Relaxed structures from a DFT study of gaseous SeI4; name: selenium tetraiodide

They can include metastable forms and fragments. An ion may have rearranged or come apart. Learned potentials proposed many of the starting structures.

The neutral form of SeI4 (4 I and 1 Se atoms, singlet), relaxed in ωB97X-D3(BJ):
5
pbc="F F F"
Se 0.382 -0.007 -0.407
I 2.473 0.112 1.325
I -1.495 -0.137 -2.369
I -0.725 1.946 0.644
I -0.635 -1.914 0.807

The cation of SeI4 (4 I and 1 Se atoms, charge +1, doublet), relaxed in ωB97X-D3(BJ):
5
pbc="F F F"
Se 0.897 0.565 -0.249
I 2.645 0.266 1.425
I -2.051 -0.808 -1.975
I -0.698 2.038 0.856
I -0.792 -2.061 -0.057

The anion of SeI4 (4 I and 1 Se atoms, charge -1, doublet), relaxed in ωB97X-D3(BJ):
5
pbc="F F F"
Se 0.321 0.267 0.028
I 2.415 0.203 1.466
I -2.437 -0.558 -1.235
I 0.821 2.453 -1.174
I -1.12 -2.366 0.915
